Relaxed structures: amorphous SiO2/HfO2 with an oxide layer of 75% Dy and 25% Ho

Each slab has the added oxide between SiO2 below and HfO2 above. Learned potentials melted, quenched and relaxed it. DFT then relaxed only its middle, for up to 12 steps.

A slab (Dy6Hf24Ho2O108Si24), relaxed in r2SCAN:
164
Lattice="10.5 0 0 0 10.5 0 0 0 29" pbc="T T F"
O 6.786 10.088 5.242
O 9.535 0.22 5.447
O 4.285 0.281 5.435
O 1.712 0.873 5.37
O 4.627 8.132 5.501
O 4.343 5.45 5.749
O 7.779 2.079 5.801
O 3.583 2.873 5.794
O 2.183 6.984 5.816
Si 5.308 9.598 5.852
Si 8.001 0.454 5.98
Si 3.167 1.306 6.003
O 9.868 6.897 6.126
Si 0.483 0.132 6.182
Si 3.774 6.914 6.213
O 8.024 4.979 6.393
O 0.832 9.074 6.455
Si 4.42 4.039 6.577
Si 0.841 7.464 6.604
Si 7.532 3.424 6.725
O 5.934 3.531 6.783
Si 8.569 6.41 7.015
O 7.524 7.674 7.257
O 5.565 9.463 7.449
O 7.997 10.326 7.509
O 0.487 0.898 7.628
O 3.092 1.121 7.608
O 3.866 6.94 7.857
Si 7.041 9.083 8.011
O 8.294 2.97 8.076
O 3.903 4.361 8.091
O 1.005 6.893 8.128
O 9.058 6.115 8.526
Si 1.804 0.98 8.573
Si 3.947 5.738 8.964
Si 10.472 6.329 9.23
O 1.574 2.236 9.583
O 5.358 6.057 9.628
O 7.044 8.768 9.583
O 2.237 10.241 9.573
Si 7.853 3.004 9.675
O 6.436 3.759 9.762
O 0.549 4.923 9.83
O 2.89 5.838 10.139
O 7.619 1.509 10.264
O 4.797 9.651 10.405
O 10.345 7.326 10.522
Si 5.944 5.014 10.693
O 8.823 3.72 10.82
Si 3.334 10.177 10.814
Si 1.773 5.01 10.878
Si 6.177 8.976 10.951
Si 2.115 2.145 11.098
O 3.491 1.315 11.213
O 7.284 5.719 11.235
O 2.259 3.665 11.627
Si 7.529 1.038 11.82
O 4.96 4.526 11.833
O 7.104 9.979 11.848
Si 8.314 4.757 12.011
O 5.935 7.787 12.004
Si 0.006 6.869 12.062
O 2.79 9.479 12.129
O 1.127 1.446 12.174
O 1.3 5.84 12.18
O 9.031 1.108 12.427
O 9.353 5.873 12.586
O 6.439 1.67 12.828
O 0.346 8.05 13.087
Si 10.313 1.724 13.155
O 7.523 4.094 13.24
O 10.218 3.304 13.493
Ho 5.283 3.446 13.586
Dy 2.533 0.165 13.865
Hf 6.335 7.482 13.959
Dy 1.507 4.478 14.261
O 0.359 0.828 14.412
O 2.271 6.507 14.506
Si 1.082 7.638 14.518
O 4.359 1.253 14.567
O 5.045 8.856 14.613
Dy 6.368 0.244 14.721
O 3.226 3.474 14.76
O 7.69 8.801 14.774
O 5.148 6.163 14.918
O 1.913 8.938 15.001
O 8.165 1.594 15.168
Dy 8.449 3.791 15.235
O 7.646 6.197 15.201
O 10.445 6.786 15.312
O 5.916 3.679 15.786
Ho 3.688 7.591 15.798
Hf 8.791 7.681 16.113
Hf 9.706 0.934 16.184
O 10.399 2.935 16.165
Hf 4.25 2.377 16.349
O 10 9.415 16.346
O 5.741 0.929 16.735
Hf 6.21 5.594 16.775
O 2.806 1.231 17.274
O 8.124 4.618 17.294
O 3.197 3.866 17.492
O 4.766 6.762 17.513
O 2.331 8.086 17.517
O 7.391 7.491 17.556
O 8.242 0.691 17.746
Dy 1.149 2.927 17.942
O 0.383 0.783 18.03
O 9.947 7.445 18.001
Hf 0.688 9.077 18.046
Hf 6.274 0.654 18.635
O 5.862 4.523 18.663
O 4.726 9.872 18.922
O 4.812 2.051 19.023
O 9.765 2.96 19.125
Hf 3.226 0.701 19.2
Hf 7.983 4.106 19.168
Dy 3.704 7.765 19.154
Hf 3.975 4.12 19.308
Hf 8.437 7.884 19.285
Hf 9.282 0.935 19.418
O 9.887 9.442 19.566
O 2.836 5.784 19.709
O 2.134 9.519 19.703
O 7.344 9.598 19.747
O 7.408 2.166 19.756
O 2.348 2.527 19.798
O 7.799 6.004 19.845
O 3.503 0.698 21.434
O 8.752 0.695 21.432
O 3.503 4.201 21.435
O 8.754 4.197 21.431
O 3.504 7.699 21.433
O 8.753 7.696 21.431
O 0.975 0.699 21.629
O 6.224 0.697 21.627
O 0.975 4.197 21.63
O 6.226 4.196 21.628
O 0.975 7.699 21.628
O 6.224 7.696 21.627
Hf 2.087 2.448 21.918
Hf 7.337 2.446 21.914
Hf 2.088 5.95 21.918
Hf 7.338 5.947 21.914
Hf 2.089 9.449 21.916
Hf 7.337 9.447 21.914
Hf 4.752 0.696 23.018
Hf 10.002 0.695 23.018
Hf 4.752 4.197 23.019
Hf 10 4.196 23.017
Hf 4.751 7.696 23.017
Hf 10 7.696 23.017
O 0.646 2.446 23.441
O 3.454 2.45 23.392
O 5.896 2.446 23.44
O 8.703 2.449 23.389
O 0.645 5.947 23.439
O 5.896 5.946 23.439
O 8.704 5.948 23.39
O 3.454 5.953 23.393
O 0.646 9.447 23.441
O 3.454 9.449 23.393
O 5.897 9.446 23.437
O 8.704 9.447 23.389

A slab (Dy6Hf24Ho2O108Si24), relaxed in r2SCAN:
164
Lattice="10.5 0 0 0 10.5 0 0 0 29" pbc="T T F"
O 10.209 9.089 5.181
O 5.078 9.391 5.246
O 7.659 10.104 5.171
O 9.969 1.146 5.268
O 5.818 1.536 5.286
O 4.571 6.675 5.362
O 2.568 8.235 5.381
O 1.618 2.688 5.531
Si 6.171 0 5.747
O 4.926 4.071 5.733
Si 9.177 10.267 5.701
O 2.42 5.132 5.772
Si 4.148 8.184 5.835
O 7.561 3.459 5.92
Si 1.2 8.951 5.895
O 1.77 10.483 5.907
Si 0.911 1.338 6.037
Si 6.017 2.934 6.125
Si 4.015 5.354 6.15
Si 1.333 4.062 6.366
O 10.188 4.301 6.373
Si 8.727 3.839 7.01
O 0.701 8.116 7.199
O 9.097 10.41 7.341
O 6.209 0.022 7.377
O 4.386 8.223 7.458
O 0.667 1.459 7.637
O 5.759 2.565 7.696
O 4.184 5.686 7.759
O 1.819 3.884 7.887
O 8.077 5.046 7.871
O 8.884 2.545 7.983
Si 9.695 1.157 8.227
Si 5.887 1.155 8.487
Si 4.749 7.035 8.518
O 6.361 6.863 8.728
Si 0.97 7.788 8.734
O 0.857 6.164 8.886
O 4.476 0.917 9.24
Si 7.409 5.688 9.188
O 2.338 8.474 9.186
Si 1.419 4.672 9.273
O 7.09 1.01 9.549
O 9.984 1.062 9.797
O 10.411 8.548 9.752
O 0.402 3.592 9.968
O 8.571 6.442 10.031
O 4.399 7.419 10.042
O 2.058 1.437 10.115
O 6.903 4.508 10.232
O 2.513 4.99 10.426
Si 3.519 0.907 10.535
Si 0.603 2.045 10.49
Si 3.157 8.305 10.563
Si 7.556 0.849 11.093
O 3.513 9.805 11.082
Si 10.013 9.105 11.229
O 8.6 10.022 11.196
O 8.014 2.363 11.521
Si 8.48 6.444 11.645
Si 7.373 3.871 11.694
O 2.46 7.385 11.681
O 4.037 1.663 11.838
Si 2.528 5.736 11.908
O 6.429 0.256 12.063
O 0.312 2.047 12.052
O 8.742 4.851 12.132
O 9.435 7.737 12.071
O 0.561 9.887 12.118
O 7.048 6.816 12.238
O 3.872 5.238 12.618
O 6.277 3.897 12.834
O 1.315 5.39 12.888
Dy 7.408 8.931 12.91
Dy 4.501 10.39 13.277
Ho 0.031 3.79 13.422
Dy 4.225 3.139 13.545
O 5.422 8.549 13.539
Hf 0.945 0.836 13.681
Dy 5.323 6.429 13.828
O 2.067 2.618 13.884
O 2.539 10.146 14.161
O 10.049 1.997 14.642
O 8.107 9.818 14.609
O 4.992 1.312 14.857
O 3.314 7.234 14.995
O 0.185 9.864 15.028
O 7.129 6.054 15.112
O 4.598 4.599 15.218
Hf 1.9 8.608 15.4
O 0.134 4.438 15.511
Dy 2.247 5.385 15.517
O 0.704 7.042 15.582
Si 9.207 9.878 15.744
Hf 6.373 4.626 16.25
Ho 9.32 6.325 16.37
Hf 9.695 2.772 16.528
O 8.315 4.173 16.588
O 9.052 0.739 16.663
Hf 4.963 1.142 16.822
O 9.021 8.684 16.853
O 3.353 2.261 17.015
O 2.001 9.317 17.211
O 6.208 2.62 17.275
O 2.481 5.269 17.724
O 6.104 5.875 17.664
O 6.25 10.187 17.683
O 0.74 2.878 17.85
O 10.15 6.203 18.336
Dy 8.43 10.181 18.51
Hf 2.881 3.345 18.571
O 3.899 0.086 18.713
O 8.756 2.417 18.739
Hf 1.926 9.986 19.021
O 10.483 0.26 19.088
O 4.695 3.531 19.223
Hf 1.329 6.233 19.17
Hf 6.611 2.893 19.311
O 4.734 7.834 19.414
Hf 6.229 6.567 19.46
Hf 5.458 9.668 19.459
Hf 0.057 2.225 19.573
O 2.06 1.507 19.816
O 1.879 8.122 19.826
O 7.303 8.257 19.751
O 6.924 0.932 19.913
O 7.206 4.692 19.941
O 1.708 4.428 19.981
O 0.689 2.846 21.545
O 5.939 2.848 21.549
O 0.694 6.349 21.548
O 5.942 6.346 21.548
O 5.942 9.849 21.549
O 0.691 9.85 21.548
O 3.217 2.848 21.747
O 8.468 2.847 21.744
O 3.221 6.346 21.746
O 8.47 6.347 21.743
O 3.22 9.848 21.746
O 8.469 9.847 21.752
Hf 2.106 1.096 22.031
Hf 7.357 1.097 22.034
Hf 2.107 4.597 22.032
Hf 7.356 4.597 22.032
Hf 2.108 8.097 22.032
Hf 7.358 8.097 22.033
Hf 4.692 2.847 23.136
Hf 9.943 2.846 23.132
Hf 4.694 6.345 23.135
Hf 9.943 6.346 23.133
Hf 4.694 9.847 23.134
Hf 9.946 9.846 23.136
O 0.742 1.098 23.505
O 5.99 1.099 23.507
O 0.739 4.596 23.503
O 5.989 4.596 23.505
O 0.741 8.098 23.504
O 5.991 8.095 23.506
O 3.549 1.097 23.558
O 8.8 1.099 23.56
O 3.547 4.598 23.561
O 8.798 4.597 23.556
O 3.55 8.098 23.557
O 8.8 8.094 23.559

A slab (Dy6Hf24Ho2O108Si24), relaxed in r2SCAN:
164
Lattice="10.5 0 0 0 10.5 0 0 0 30" pbc="T T F"
O 7.376 3.233 5.43
O 6.539 0.26 5.838
Si 7.037 1.801 6.215
O 9.09 5.178 6.33
O 6.461 5.6 6.384
Si 7.638 4.477 6.471
O 8.537 1.467 6.743
O 4.227 7.091 6.844
O 10.352 9.984 6.799
O 6.605 8.215 6.902
O 0.634 2.072 7.023
O 5.668 2.308 6.955
O 10.481 7.232 7.058
Si 6.073 9.755 7.054
Si 5.798 6.813 7.213
O 4.453 9.65 7.191
Si 9.944 0.983 7.329
O 2.06 8.692 7.325
O 3.15 3.108 7.42
O 0.946 4.693 7.432
Si 10.15 5.696 7.455
Si 0.469 8.68 7.575
Si 3.575 8.362 7.661
Si 1.544 3.213 7.761
O 7.687 3.846 7.969
Si 4.573 2.698 8.081
O 6.627 10.364 8.47
O 5.784 6.479 8.82
O 9.738 0.863 8.93
O 9.519 5.755 8.949
O 4.537 1.378 9.037
O 5.279 3.87 8.995
O 0.088 8.867 9.157
O 1.504 2.949 9.349
O 3.736 7.984 9.25
Si 6.876 3.673 9.353
Si 5.978 0.838 9.602
O 6.962 2.139 9.868
Si 10.352 10.256 9.947
Si 4.793 7.04 10.017
O 1.255 0.419 10.375
O 7.447 4.823 10.388
Si 8.842 5.742 10.378
Si 1.397 2.019 10.731
O 4.017 5.975 10.928
O 5.959 0.025 10.963
O 8.506 7.179 11.031
O 5.685 7.928 11.045
O 9.377 9.806 11.142
O 10.399 2.427 11.305
O 9.773 5.01 11.45
O 2.423 2.066 11.944
Si 6.061 9.228 11.907
Si 8.968 8.482 11.995
Si 9.846 3.595 12.233
O 8.281 3.263 12.635
Si 3.645 6.12 12.56
O 7.5 8.903 12.604
O 2.799 4.745 12.91
O 2.726 7.373 12.922
Dy 7.041 5.594 13.063
O 9.991 8.067 13.109
O 5.157 9.64 13.172
O 5.072 6.085 13.301
O 0.276 3.919 13.486
O 6.646 1.293 13.745
Dy 2.441 1.268 13.994
Si 7.568 2.613 13.988
Si 1.736 4.433 14.067
Si 5.674 0.133 14.361
Dy 1.234 7.856 14.388
O 6.789 3.911 14.54
O 7.974 6.464 14.677
O 1.377 10.088 14.7
O 8.835 2.209 14.887
O 4.314 0.727 14.987
O 2.081 3.161 15.045
O 1.471 5.647 15.094
O 6.182 9.747 15.629
Ho 8.049 8.403 15.923
O 9.122 10.414 16.172
Si 8.72 1.453 16.347
Dy 7.611 5.102 16.341
O 10.239 7.95 16.378
O 2.883 8.597 16.573
Ho 0.836 4.129 16.785
O 6.67 6.942 16.848
Hf 4.273 9.964 16.81
O 7.226 1.875 16.877
O 9.658 5.359 16.874
Dy 0.885 9.962 16.859
O 2.834 0.822 17.146
O 9.924 2.226 17.165
Hf 10.005 7.022 18.187
O 8.298 8.374 18.348
O 1.298 5.699 18.409
O 4.943 8.571 18.357
Dy 3.023 7.276 18.518
O 4.88 0.511 18.567
O 1.402 3.059 18.634
O 1.049 8.39 18.556
O 4.818 5.878 18.692
O 8.174 5.869 18.747
O 8.428 0.558 18.826
Hf 6.636 1.704 18.835
Hf 6.501 7.116 18.831
O 1.099 0.529 18.932
Hf 3.1 1.822 19.041
O 5.031 3.005 19.044
Hf 10.027 1.869 19.246
O 7.972 3.081 19.328
Hf 1.354 4.572 20.205
O 3.056 8.65 20.244
Hf 8.33 9.585 20.214
Hf 4.822 9.688 20.224
Hf 4.639 4.637 20.25
Hf 8.483 4.709 20.337
Hf 1.156 9.531 20.3
O 6.543 8.506 20.4
O 3.011 3.362 20.459
O 10.167 3.387 20.511
O 9.947 8.495 20.457
O 6.497 0.631 20.649
O 10.145 5.864 20.65
O 3.186 0.65 20.656
O 6.529 5.586 20.692
O 3.001 5.876 20.665
O 9.997 0.541 20.812
O 1.305 4.671 22.379
O 4.799 4.672 22.378
O 8.302 4.676 22.373
O 1.299 9.922 22.375
O 4.808 9.924 22.374
O 8.298 9.924 22.376
O 1.301 1.947 22.576
O 4.804 1.947 22.569
O 8.302 1.952 22.56
O 1.304 7.197 22.571
O 4.802 7.199 22.567
O 8.301 7.2 22.568
Hf 3.051 0.835 22.858
Hf 6.554 0.832 22.858
Hf 10.049 0.835 22.859
Hf 3.052 6.082 22.863
Hf 6.551 6.084 22.858
Hf 10.051 6.086 22.858
Hf 1.302 3.42 23.963
Hf 4.803 3.417 23.96
Hf 8.302 3.418 23.955
Hf 1.302 8.668 23.959
Hf 4.803 8.668 23.958
Hf 8.301 8.669 23.96
O 3.051 4.71 24.337
O 6.55 4.709 24.329
O 10.05 4.712 24.33
O 3.052 9.961 24.327
O 6.551 9.961 24.334
O 10.046 9.962 24.331
O 3.053 2.269 24.386
O 6.556 2.268 24.383
O 10.047 2.271 24.386
O 3.053 7.521 24.386
O 6.55 7.518 24.385
O 10.051 7.52 24.384

A slab (Dy6Hf24Ho2O108Si24), relaxed in r2SCAN:
164
Lattice="10.5 0 0 0 10.5 0 0 0 29" pbc="T T F"
O 6.931 1.698 5.069
O 6.355 4.455 5.298
O 7.755 9.486 5.293
O 8.863 3.273 5.418
O 6.727 7.056 5.568
Si 7.271 3.165 5.713
O 9.401 7.14 5.656
Si 6.895 0.259 5.87
O 0.881 2.665 5.906
O 5.298 10.439 5.873
O 4.234 6.1 5.983
Si 8.002 7.991 5.955
Si 5.842 5.8 6.114
O 1.516 6.285 6.122
O 3.029 1.208 6.491
O 3.01 3.944 6.513
Si 10.006 3.238 6.555
Si 2.876 5.554 6.707
Si 10.464 6.344 6.662
Si 2.219 2.569 6.825
O 10.113 4.796 7.001
Si 4.367 0.51 7.076
O 7.133 3.147 7.326
O 7.339 0.576 7.429
O 8.03 8.326 7.539
O 6.109 5.636 7.701
O 9.803 2.257 7.874
O 5.075 1.674 7.979
O 4.183 9.731 8.038
O 10.271 7.116 8.086
Si 6.678 1.872 8.196
O 2.779 5.827 8.306
O 1.797 2.549 8.405
Si 8.895 7.682 8.744
O 5.729 7.727 8.951
Si 0.346 2.228 9.111
Si 6.456 6.319 9.076
Si 4.642 8.848 9.318
O 8.004 6.598 9.513
O 0.101 0.715 9.655
O 6.56 2.181 9.815
Si 2.745 6.444 9.818
O 9.569 8.708 9.774
O 3.394 7.965 9.884
O 0.027 3.342 10.216
O 6.089 5.288 10.212
O 8.017 0.025 10.384
O 1.264 6.542 10.434
O 5.479 9.759 10.364
Si 9.598 10.177 10.398
O 3.583 5.424 10.798
O 4.106 1.434 11.201
Si 5.612 2.078 11.173
Si 6.769 10.057 11.317
Si 5.042 5.072 11.413
O 5.382 3.541 11.847
Si 10.137 3.767 11.76
O 8.717 4.471 11.938
O 10.131 10.176 11.914
Si 0.841 6.42 12.023
O 6.442 0.987 12.137
O 0.778 4.806 12.315
O 9.964 7.171 12.436
O 7.073 8.91 12.407
O 1.908 0.662 12.508
Dy 7.881 6.39 12.493
Si 3.529 0.773 12.612
O 10.278 2.348 12.566
O 5.478 6.107 12.555
Si 0.329 0.861 12.815
O 1.99 7.172 12.893
O 4.226 9.88 13.022
Dy 4.032 7.596 13.633
O 3.856 1.897 13.764
Ho 0.681 8.516 14.248
O 10.39 0.333 14.256
Dy 6.413 9.982 14.394
O 7.498 6 14.538
O 3.938 5.842 14.91
O 0.193 6.713 15.216
O 2.641 8.355 15.265
O 5.213 8.556 15.272
Si 3.902 1.65 15.378
Ho 5.75 4.838 15.369
O 5.164 0.645 15.721
O 2.748 0.606 15.86
Dy 9.142 5.393 15.909
Dy 2.044 5.824 15.902
O 4.089 3.119 16.038
O 7.51 3.71 16.124
O 7.766 9.693 16.132
O 0.448 4.109 16.159
Dy 9.562 0.408 16.252
O 0.297 9.231 16.25
Hf 3.833 9.491 16.433
O 5.59 4.849 17.615
O 2.055 7.213 17.73
O 9.088 7.169 17.714
O 9.262 2.017 17.806
O 2.354 4.711 17.815
O 5.841 7.677 17.844
O 2.185 2.236 17.991
O 5.708 2.25 18.032
O 9.158 4.564 18.02
Hf 0.437 8.38 18.017
Hf 7.56 8.616 17.966
Hf 0.526 3.521 18.051
Hf 7.328 3.543 18.093
Hf 3.964 3.462 18.166
O 9.4 9.801 18.368
O 4.082 10.389 18.467
O 1.465 9.78 18.894
O 7.143 10.202 19.161
Hf 5.62 6.285 19.331
Hf 2.274 0.892 19.433
Hf 5.576 0.862 19.413
Hf 2.312 6.085 19.436
Hf 9.044 0.911 19.48
Hf 9.15 5.994 19.485
O 0.533 4.875 19.584
O 4.035 4.883 19.627
O 7.284 4.99 19.56
O 0.391 1.907 19.866
O 3.943 2.147 19.93
O 7.48 2.179 19.881
O 0.334 7.382 19.886
O 3.912 7.375 19.945
O 7.536 7.491 19.864
O 2.179 0.983 21.561
O 5.681 0.984 21.561
O 9.177 0.977 21.558
O 2.173 6.232 21.559
O 5.679 6.234 21.556
O 9.182 6.227 21.557
O 2.179 3.508 21.75
O 5.678 3.51 21.747
O 5.678 8.76 21.748
O 9.18 8.755 21.75
O 9.178 3.503 21.753
O 2.179 8.758 21.75
Hf 0.429 2.39 22.042
Hf 3.928 2.393 22.042
Hf 7.427 2.39 22.043
Hf 0.428 7.638 22.043
Hf 3.927 7.644 22.04
Hf 7.428 7.642 22.038
Hf 2.178 4.976 23.141
Hf 5.679 4.977 23.138
Hf 9.179 4.975 23.142
Hf 2.179 10.225 23.143
Hf 5.679 10.226 23.141
Hf 9.179 10.224 23.141
O 0.426 1.015 23.513
O 3.929 1.018 23.513
O 7.429 1.017 23.517
O 0.426 6.266 23.518
O 3.927 6.268 23.509
O 7.428 6.269 23.509
O 0.43 3.825 23.568
O 3.929 3.827 23.567
O 7.425 3.828 23.568
O 0.429 9.074 23.569
O 3.93 9.076 23.569
O 7.427 9.076 23.565

A slab (Dy6Hf24Ho2O108Si24), relaxed in r2SCAN:
164
Lattice="10.5 0 0 0 10.5 0 0 0 30" pbc="T T F"
O 0.493 5.216 5.495
O 2.573 7.153 5.683
O 10.473 7.84 5.938
O 10.097 2.412 6.099
Si 1.056 6.641 6.121
O 5.292 7.533 6.203
O 3.752 9.564 6.235
O 7.954 8.522 6.348
Si 0.107 3.94 6.487
Si 3.743 7.962 6.535
O 7.368 5.939 6.563
O 5.491 1.182 6.702
Si 6.806 7.455 6.818
O 10.063 10.273 6.825
Si 9.496 8.738 6.89
O 2.925 1.389 6.974
Si 4.159 0.345 7.127
O 8.011 1.134 7.235
Si 9.605 1.288 7.207
O 1.523 3.655 7.191
O 6.892 3.44 7.355
O 9.396 4.462 7.425
Si 6.64 1.864 7.633
Si 7.82 4.749 7.588
O 1.114 6.364 7.713
Si 2.595 2.684 7.865
O 3.295 7.754 8.1
O 3.906 3.559 8.184
O 6.683 7.696 8.43
O 9.544 8.254 8.451
O 10.08 1.79 8.701
O 5.128 5.672 8.652
O 4.412 10.347 8.664
Si 2.109 6.927 8.845
O 7.615 5.301 9.107
O 6.284 1.548 9.198
O 2.072 2.208 9.301
Si 4.027 4.717 9.305
Si 6.416 6.373 9.315
O 2.722 5.625 9.579
Si 10.17 7.655 9.845
O 1.301 7.953 9.81
Si 5.217 0.556 9.892
Si 0.574 2.075 9.938
O 10.276 5.994 9.947
O 0.179 3.488 10.696
O 4.439 4.067 10.734
O 4.21 1.399 10.833
O 6.067 6.748 10.828
O 5.981 10.04 10.92
O 0.603 0.928 11.018
O 9.333 8.074 11.125
Si 0.145 5.032 11.173
Si 4.556 2.754 11.71
O 1.544 5.263 12.009
Si 5.416 6.767 12.311
O 6.004 2.663 12.365
O 9.514 5.24 12.36
Si 6.378 9.773 12.456
O 3.839 6.586 12.557
Ho 8.372 7.097 12.747
Dy 1.677 1.035 12.796
O 3.377 2.68 12.838
O 6.015 8.23 12.806
O 7.958 9.931 12.809
O 8.989 1.954 13.117
O 6.42 5.848 13.15
Si 2.352 6.089 13.162
O 5.52 0.114 13.561
O 1.446 7.323 13.636
Si 8.985 0.443 13.687
O 10.476 10.305 13.841
Dy 9.971 3.7 13.903
O 2.885 10.1 14.027
O 1.252 2.54 14.274
Dy 6.469 2.252 14.36
O 2.585 5.133 14.46
Si 4.319 10.436 14.707
Hf 3.157 3.229 14.918
O 8.417 7.028 14.895
O 5.104 3.86 15.009
O 8.17 0.675 15.101
O 7.933 3.904 15.056
Ho 1.4 8.806 15.065
O 4.336 1.428 15.306
Dy 6.31 5.577 15.31
O 4.646 9.243 15.737
O 10.157 4.601 16.03
O 10.145 9.033 16.307
Si 8.673 4.159 16.526
O 2.406 7.554 16.745
Hf 8.888 7.557 16.732
O 2.342 3.327 16.781
Dy 9.088 0.292 17.027
O 5.211 6.41 16.952
O 7.87 5.5 17.108
O 7.584 8.979 17.1
O 8.309 2.774 17.326
Dy 1.482 5.497 17.319
Hf 4.185 8.207 17.357
O 10.376 6.964 18.104
O 0.437 1.062 18.274
O 0.217 4.006 18.499
O 5.57 4.004 18.497
O 6.332 0.728 18.642
Hf 1.719 2.656 18.571
O 3.863 9.802 18.618
Hf 6.426 5.939 18.799
O 5.58 7.803 18.837
Hf 7.043 2.646 19.043
O 2.699 4.638 19.1
Hf 6.981 9.189 19.09
O 8.886 9.931 19.166
O 8.029 7.375 19.417
O 7.899 4.531 19.584
O 3.329 2.102 19.663
Hf 4.635 0.526 19.955
Hf 9.956 7.569 20.005
Hf 10.159 0.618 20.146
O 8.679 2.09 20.068
Hf 4.281 4.016 20.12
Hf 9.701 3.994 20.19
O 5.487 5.625 20.527
O 0.667 2.412 20.594
O 5.702 2.39 20.604
O 0.144 5.824 20.619
O 0.461 9.265 20.598
O 5.892 9.618 20.69
O 4.461 0.58 22.273
O 9.711 0.577 22.269
O 4.461 4.084 22.276
O 9.712 4.079 22.265
O 4.46 7.58 22.276
O 9.71 7.578 22.266
O 1.741 0.577 22.473
O 6.99 0.576 22.46
O 1.742 4.075 22.47
O 6.991 4.077 22.461
O 1.741 7.578 22.471
O 6.987 7.574 22.468
Hf 0.628 2.326 22.755
Hf 5.876 2.326 22.751
Hf 0.628 5.827 22.751
Hf 5.874 5.824 22.759
Hf 0.627 9.326 22.754
Hf 5.876 9.326 22.753
Hf 3.215 0.577 23.861
Hf 8.462 0.574 23.852
Hf 3.213 4.076 23.862
Hf 8.464 4.074 23.851
Hf 3.213 7.577 23.863
Hf 8.465 7.573 23.852
O 4.511 2.33 24.228
O 9.759 2.329 24.226
O 4.511 5.827 24.238
O 9.76 5.824 24.223
O 4.512 9.329 24.232
O 9.76 9.323 24.226
O 2.068 2.327 24.287
O 7.317 2.324 24.274
O 2.068 5.827 24.282
O 7.318 5.822 24.28
O 2.069 9.327 24.286
O 7.319 9.327 24.275

A slab (Dy6Hf24Ho2O108Si24), relaxed in r2SCAN:
164
Lattice="10.5 0 0 0 10.5 0 0 0 29" pbc="T T F"
O 1.396 0.926 5.192
O 4.021 1.155 5.234
O 2.792 8.955 5.239
O 6.609 2.054 5.387
O 0.823 3.657 5.497
O 9.337 1.757 5.639
Si 2.76 0.124 5.652
O 4.261 6.503 5.689
O 4.731 3.863 5.762
Si 0.438 2.083 5.882
Si 5.057 2.26 5.92
O 1.676 6.366 6.086
Si 2.963 7.455 6.07
O 9.622 5.495 6.299
Si 7.914 2.068 6.393
Si 0.707 5.04 6.436
Si 5.08 5.308 6.487
O 6.716 5.609 6.5
O 8.079 3.522 7.097
Si 8.201 5.135 7.069
O 2.84 0.066 7.271
O 0.707 1.94 7.464
O 5.08 1.998 7.533
O 3.342 8.028 7.547
O 7.493 1.018 7.583
O 5.368 9.921 7.846
O 1.086 4.467 7.948
O 4.499 5.243 8.016
Si 3.788 9.513 8.04
Si 6.01 0.874 8.262
O 8.447 5.785 8.526
Si 0.792 3.009 8.667
O 9.877 2.946 9.444
Si 4.75 5.559 9.617
O 3.312 9.447 9.566
O 2.002 2.707 9.693
O 6.077 0.942 9.846
O 6.315 5.276 9.915
Si 7.838 5.833 10.044
O 4.342 7.066 10.192
O 4.005 4.345 10.387
Si 3.493 8.367 10.765
Si 9.174 3.228 10.852
Si 2.916 3.273 10.921
O 7.904 7.138 10.92
O 8.29 10.345 10.928
O 7.769 2.465 11.031
O 8.763 4.778 10.985
Si 7.131 0.964 11.066
O 2.126 7.776 11.363
O 3.868 1.994 11.523
O 10.165 8.597 11.799
O 4.027 9.563 11.838
O 1.752 0.661 12.048
O 10.2 2.742 12.041
O 2.085 3.871 12.114
Si 9.037 9.666 12.219
Si 3.385 0.56 12.268
O 6.348 0.915 12.45
Si 0.907 7.715 12.434
O 0.207 6.24 12.551
Si 0.492 1.426 12.738
O 9.794 0.394 12.972
Ho 5.585 3.181 13.007
Dy 8.473 6.692 12.954
O 6.816 5.163 13.236
O 4.369 5.28 13.216
O 7.972 8.955 13.194
O 5.278 7.61 13.464
Dy 0.677 4.377 13.666
O 3.97 0.573 13.759
Dy 5.819 9.624 13.762
O 1.276 8.198 13.908
Si 5.709 6.158 14.001
O 0.982 2.086 14.123
O 3.782 3.235 14.502
Si 3.706 4.826 14.639
O 6.287 2.397 14.803
O 7.093 6.931 14.947
O 2.233 5.308 15.091
O 9.863 5.514 15.084
O 5.025 5.479 15.461
O 9.281 2.764 15.603
Dy 0.78 7.099 15.698
O 9.299 0.233 15.81
Dy 4.121 1.491 15.758
O 5.936 10.495 15.889
Hf 0.424 1.483 16.011
Hf 7.638 1.607 15.977
O 9.232 7.938 16.138
O 2.173 0.443 16.171
Si 7.779 7.26 16.337
Ho 9.376 4.368 17.081
O 0.863 3.079 17.272
O 7.325 3.052 17.357
O 7.69 5.986 17.395
O 7.196 8.41 17.361
O 3.865 3.275 17.488
O 0.769 8.561 17.471
Hf 9.334 9.572 17.523
Dy 5.676 4.624 17.747
O 0.632 5.814 17.675
O 4.003 8.713 17.703
O 7.644 0.492 17.84
O 0.303 0.525 17.909
O 4.138 0.691 17.864
O 3.81 5.896 17.863
Hf 2.324 9.905 18.04
Hf 5.741 9.864 18.037
Hf 2.272 4.56 18.106
O 9.305 3.169 19.058
O 9.219 8.407 19.171
Hf 0.408 1.993 19.347
Hf 7.578 2.009 19.297
Hf 4.053 2.095 19.322
Hf 7.535 7.145 19.345
Hf 0.494 7.179 19.266
Hf 3.999 7.314 19.271
O 5.768 3.143 19.419
O 2.226 8.376 19.503
O 5.821 8.411 19.482
O 2.229 3.177 19.552
O 5.865 5.894 19.628
O 2.267 0.633 19.685
O 5.815 0.62 19.726
O 2.165 5.85 19.767
O 9.241 5.979 19.771
O 9.243 0.764 19.862
O 0.508 1.811 21.405
O 4.018 1.811 21.407
O 7.507 1.811 21.408
O 0.512 7.062 21.405
O 4.016 7.06 21.406
O 7.51 7.061 21.406
O 0.512 4.531 21.594
O 4.014 4.53 21.596
O 7.516 4.531 21.598
O 0.508 9.782 21.608
O 4.011 9.781 21.605
O 7.506 9.78 21.607
Hf 2.26 0.393 21.889
Hf 5.759 0.398 21.894
Hf 9.256 0.394 21.891
Hf 2.264 5.645 21.883
Hf 5.764 5.648 21.883
Hf 9.263 5.646 21.884
Hf 0.51 3.058 22.988
Hf 4.012 3.059 22.99
Hf 7.512 3.06 22.992
Hf 0.508 8.305 22.994
Hf 4.01 8.306 22.994
Hf 7.506 8.305 22.995
O 2.26 1.759 23.361
O 5.76 1.763 23.371
O 9.257 1.76 23.364
O 2.261 4.201 23.408
O 5.762 4.205 23.409
O 9.264 4.203 23.414
O 2.26 7.006 23.361
O 5.761 7.008 23.365
O 9.26 7.008 23.363
O 2.26 9.449 23.417
O 9.256 9.449 23.419
O 5.757 9.452 23.423
